Relaxed surfaces of AuVO4 (C2/c)

Miller indices refer to the conventional cell with roughly a = 8.9 Å, b = 4.8 Å, c = 8.9 Å, beta = 90.2°. A slab's termination, or an adsorbate's site, needn't be the most stable one. Unless it was free, the lattice is the bulk crystal's, which may come from another functional.

A (11-1) slab (8 Au, 32 O and 8 V atoms), relaxed in r2SCAN:
48
Lattice="5.0386 0 0 2.9509 9.886 0 0 0 28.0431" pbc="T T F"
O 5.117 9.777 6.991
O 1.336 2.685 7.079
V 1.21 1.086 7.768
O 5.346 7.101 7.945
O 4.648 0.493 7.986
O 3.324 5.122 7.993
Au 6.487 8.723 7.96
Au 2.691 3.277 8.495
V 3.99 6.489 8.828
O 2.836 7.752 8.94
O 2.032 1.513 9.221
O 4.088 3.436 9.841
O 4.422 6.179 10.45
O 5.054 1.47 11.48
V 4.079 2.866 11.453
O 6.514 7.515 11.794
O 2.502 2.511 12.017
Au 5.579 5.81 12.009
Au 1.642 0.773 12.287
O 4.661 4.134 12.431
O 3.712 8.927 12.522
V 7.151 8.551 13.008
O 3.255 0.08 13.134
O 1.749 5.391 13.479
O 7.148 7.833 14.564
O 2.692 3.258 14.909
V 1.746 4.673 15.035
O 5.186 4.297 15.521
O 4.237 9.09 15.612
Au 4.305 2.565 15.756
O 3.445 0.827 16.026
Au 3.319 7.414 16.034
O 2.384 5.709 16.249
V 1.868 0.472 16.59
O 0.893 1.868 16.563
O 4.476 7.045 17.593
O 4.809 9.788 18.202
O 3.915 1.825 18.822
O 6.062 5.472 19.103
V 4.907 6.735 19.215
Au 3.256 0.061 19.548
O 1.299 2.845 20.057
Au 2.411 4.501 20.083
O 3.552 6.123 20.098
O 5.574 8.102 20.05
V 4.737 2.252 20.275
O 4.611 0.653 20.964
O 3.781 3.447 21.052
